Relaxed structures: Cs2PbF6

Hydrostatic pressure was applied to Cs2PbF6. The atoms and the lattice relaxed at each pressure.

Cs2PbF6 (P-3m1), relaxed in LDA (GPAW):
{"group": "P-3m1", "cell": {"a": 6.226, "c": 4.792}, "sites": [["Cs", "2d", "1/3", "2/3", 0.2919], ["F", "6i", 0.1611, 0.3221, 0.7681], ["Pb", "1a", 0, 0, 0]]}

Cs2PbF6 (P-3m1), relaxed in vdW-DF3-opt2 (Quantum ESPRESSO):
{"group": "P-3m1", "cell": {"a": 6.394, "c": 4.958}, "sites": [["Cs", "2d", "1/3", "2/3", 0.2927], ["F", "6i", 0.1588, 0.3176, 0.772], ["Pb", "1a", 0, 0, 0]]}

Cs2PbF6 (P-3m1), relaxed in PBE0 (our DFT code):
{"group": "P-3m1", "cell": {"a": 6.497, "c": 5.123}, "sites": [["Cs", "2d", "1/3", "2/3", 0.302], ["F", "6i", 0.1541, 0.3083, 0.7799], ["Pb", "1a", 0, 0, 0]]}

Cs2PbF6 (P-3m1), relaxed in HSE06 (VASP):
{"group": "P-3m1", "cell": {"a": 6.496, "c": 5.101}, "sites": [["Cs", "2d", "1/3", "2/3", 0.3021], ["F", "6i", 0.1546, 0.3092, 0.7789], ["Pb", "1a", 0, 0, 0]]}

Cs2PbF6 (P-3m1), at 1.5 GPa, relaxed in r2SCAN (our DFT code):
{"group": "P-3m1", "cell": {"a": 6.338, "c": 4.88}, "sites": [["Cs", "2d", "1/3", "2/3", 0.2917], ["F", "6i", 0.159, 0.3179, 0.7697], ["Pb", "1a", 0, 0, 0]]}

Cs2PbF6 (P-3m1), at 1.5 GPa, relaxed in PBEsol (our DFT code):
{"group": "P-3m1", "cell": {"a": 6.302, "c": 4.881}, "sites": [["Cs", "2d", "1/3", "2/3", 0.2919], ["F", "6i", 0.1606, 0.3213, 0.7698], ["Pb", "1a", 0, 0, 0]]}

Cs2PbF6 (P-3m1), at 1.5 GPa, relaxed in LDA (GPAW):
{"group": "P-3m1", "cell": {"a": 6.159, "c": 4.712}, "sites": [["Cs", "2d", "1/3", "2/3", 0.2878], ["F", "6i", 0.1624, 0.3249, 0.7643], ["Pb", "1a", 0, 0, 0]]}

Cs2PbF6 (P-3m1), at 1.5 GPa, relaxed in vdW-DF3-opt2 (Quantum ESPRESSO):
{"group": "P-3m1", "cell": {"a": 6.307, "c": 4.849}, "sites": [["Cs", "2d", "1/3", "2/3", 0.2888], ["F", "6i", 0.1606, 0.3212, 0.7677], ["Pb", "1a", 0, 0, 0]]}

Cs2PbF6 (P-3m1), at 1.5 GPa, relaxed in r2SCAN+rVV10 (our DFT code):
{"group": "P-3m1", "cell": {"a": 6.283, "c": 4.813}, "sites": [["Cs", "2d", "1/3", "2/3", 0.2882], ["F", "6i", 0.1601, 0.3203, 0.7668], ["Pb", "1a", 0, 0, 0]]}

Cs2PbF6 (P-3m1), at 1.5 GPa, relaxed in PBE0 (our DFT code):
{"group": "P-3m1", "cell": {"a": 6.388, "c": 4.96}, "sites": [["Cs", "2d", "1/3", "2/3", 0.2975], ["F", "6i", 0.1567, 0.3134, 0.7743], ["Pb", "1a", 0, 0, 0]]}

Cs2PbF6 (P-3m1), at 1.5 GPa, relaxed in HSE06 (VASP):
{"group": "P-3m1", "cell": {"a": 6.392, "c": 4.942}, "sites": [["Cs", "2d", "1/3", "2/3", 0.2969], ["F", "6i", 0.1571, 0.3141, 0.7733], ["Pb", "1a", 0, 0, 0]]}

Cs2PbF6 (P-3m1), at 3 GPa, relaxed in r2SCAN (our DFT code):
{"group": "P-3m1", "cell": {"a": 6.266, "c": 4.797}, "sites": [["Cs", "2d", "1/3", "2/3", 0.2879], ["F", "6i", 0.1604, 0.3209, 0.7662], ["Pb", "1a", 0, 0, 0]]}

Cs2PbF6 (P-3m1), at 3 GPa, relaxed in PBEsol (our DFT code):
{"group": "P-3m1", "cell": {"a": 6.226, "c": 4.791}, "sites": [["Cs", "2d", "1/3", "2/3", 0.2879], ["F", "6i", 0.1623, 0.3245, 0.766], ["Pb", "1a", 0, 0, 0]]}

Cs2PbF6 (P-3m1), at 3 GPa, relaxed in LDA (GPAW):
{"group": "P-3m1", "cell": {"a": 6.1, "c": 4.651}, "sites": [["Cs", "2d", "1/3", "2/3", 0.2838], ["F", "6i", 0.1635, 0.3271, 0.7613], ["Pb", "1a", 0, 0, 0]]}

Cs2PbF6 (P-3m1), at 3 GPa, relaxed in vdW-DF3-opt2 (Quantum ESPRESSO):
{"group": "P-3m1", "cell": {"a": 6.236, "c": 4.77}, "sites": [["Cs", "2d", "1/3", "2/3", 0.2857], ["F", "6i", 0.162, 0.324, 0.7642], ["Pb", "1a", 0, 0, 0]]}

Cs2PbF6 (P-3m1), at 3 GPa, relaxed in r2SCAN+rVV10 (our DFT code):
{"group": "P-3m1", "cell": {"a": 6.216, "c": 4.743}, "sites": [["Cs", "2d", "1/3", "2/3", 0.2849], ["F", "6i", 0.1614, 0.3229, 0.7635], ["Pb", "1a", 0, 0, 0]]}

Cs2PbF6 (P-3m1), at 3 GPa, relaxed in PBE0 (our DFT code):
{"group": "P-3m1", "cell": {"a": 6.307, "c": 4.854}, "sites": [["Cs", "2d", "1/3", "2/3", 0.2931], ["F", "6i", 0.1585, 0.3171, 0.7703], ["Pb", "1a", 0, 0, 0]]}

Cs2PbF6 (P-3m1), at 3 GPa, relaxed in HSE06 (VASP):
{"group": "P-3m1", "cell": {"a": 6.312, "c": 4.839}, "sites": [["Cs", "2d", "1/3", "2/3", 0.2924], ["F", "6i", 0.1588, 0.3176, 0.7692], ["Pb", "1a", 0, 0, 0]]}

Cs2PbF6 (P-3m1), at 4.5 GPa, relaxed in r2SCAN (our DFT code):
{"group": "P-3m1", "cell": {"a": 6.204, "c": 4.734}, "sites": [["Cs", "2d", "1/3", "2/3", 0.2845], ["F", "6i", 0.1616, 0.3233, 0.7632], ["Pb", "1a", 0, 0, 0]]}

Cs2PbF6 (P-3m1), at 4.5 GPa, relaxed in PBEsol (our DFT code):
{"group": "P-3m1", "cell": {"a": 6.163, "c": 4.723}, "sites": [["Cs", "2d", "1/3", "2/3", 0.2844], ["F", "6i", 0.1635, 0.327, 0.7628], ["Pb", "1a", 0, 0, 0]]}

Cs2PbF6 (P-3m1), at 4.5 GPa, relaxed in LDA (GPAW):
{"group": "P-3m1", "cell": {"a": 6.049, "c": 4.605}, "sites": [["Cs", "2d", "1/3", "2/3", 0.2808], ["F", "6i", 0.1645, 0.3289, 0.7587], ["Pb", "1a", 0, 0, 0]]}

Cs2PbF6 (P-3m1), at 4.5 GPa, relaxed in vdW-DF3-opt2 (Quantum ESPRESSO):
{"group": "P-3m1", "cell": {"a": 6.176, "c": 4.709}, "sites": [["Cs", "2d", "1/3", "2/3", 0.2825], ["F", "6i", 0.1631, 0.3262, 0.7613], ["Pb", "1a", 0, 0, 0]]}

Cs2PbF6 (P-3m1), at 4.5 GPa, relaxed in r2SCAN+rVV10 (our DFT code):
{"group": "P-3m1", "cell": {"a": 6.159, "c": 4.688}, "sites": [["Cs", "2d", "1/3", "2/3", 0.2817], ["F", "6i", 0.1625, 0.325, 0.7607], ["Pb", "1a", 0, 0, 0]]}

Cs2PbF6 (P-3m1), at 4.5 GPa, relaxed in PBE0 (our DFT code):
{"group": "P-3m1", "cell": {"a": 6.24, "c": 4.775}, "sites": [["Cs", "2d", "1/3", "2/3", 0.2892], ["F", "6i", 0.1599, 0.3198, 0.7669], ["Pb", "1a", 0, 0, 0]]}

Cs2PbF6 (P-3m1), at 4.5 GPa, relaxed in HSE06 (VASP):
{"group": "P-3m1", "cell": {"a": 6.245, "c": 4.766}, "sites": [["Cs", "2d", "1/3", "2/3", 0.2889], ["F", "6i", 0.1602, 0.3204, 0.7662], ["Pb", "1a", 0, 0, 0]]}

Cs2PbF6 (P-3m1), at 6 GPa, relaxed in r2SCAN (our DFT code):
{"group": "P-3m1", "cell": {"a": 6.151, "c": 4.683}, "sites": [["Cs", "2d", "1/3", "2/3", 0.2816], ["F", "6i", 0.1626, 0.3252, 0.7606], ["Pb", "1a", 0, 0, 0]]}

Cs2PbF6 (P-3m1), at 6 GPa, relaxed in PBEsol (our DFT code):
{"group": "P-3m1", "cell": {"a": 6.107, "c": 4.67}, "sites": [["Cs", "2d", "1/3", "2/3", 0.2813], ["F", "6i", 0.1646, 0.3291, 0.7601], ["Pb", "1a", 0, 0, 0]]}

Cs2PbF6 (P-3m1), at 6 GPa, relaxed in LDA (GPAW):
{"group": "P-3m1", "cell": {"a": 6.002, "c": 4.568}, "sites": [["Cs", "2d", "1/3", "2/3", 0.2782], ["F", "6i", 0.1653, 0.3306, 0.7566], ["Pb", "1a", 0, 0, 0]]}

Cs2PbF6 (P-3m1), at 6 GPa, relaxed in vdW-DF3-opt2 (Quantum ESPRESSO):
{"group": "P-3m1", "cell": {"a": 6.123, "c": 4.66}, "sites": [["Cs", "2d", "1/3", "2/3", 0.2797], ["F", "6i", 0.164, 0.3281, 0.7587], ["Pb", "1a", 0, 0, 0]]}

Cs2PbF6 (P-3m1), at 6 GPa, relaxed in r2SCAN+rVV10 (our DFT code):
{"group": "P-3m1", "cell": {"a": 6.109, "c": 4.644}, "sites": [["Cs", "2d", "1/3", "2/3", 0.279], ["F", "6i", 0.1634, 0.3268, 0.7583], ["Pb", "1a", 0, 0, 0]]}

Cs2PbF6 (P-3m1), at 6 GPa, relaxed in PBE0 (our DFT code):
{"group": "P-3m1", "cell": {"a": 6.182, "c": 4.714}, "sites": [["Cs", "2d", "1/3", "2/3", 0.2859], ["F", "6i", 0.1611, 0.3222, 0.7642], ["Pb", "1a", 0, 0, 0]]}

Cs2PbF6 (P-3m1), at 6 GPa, relaxed in HSE06 (VASP):
{"group": "P-3m1", "cell": {"a": 6.187, "c": 4.707}, "sites": [["Cs", "2d", "1/3", "2/3", 0.2856], ["F", "6i", 0.1613, 0.3227, 0.7635], ["Pb", "1a", 0, 0, 0]]}
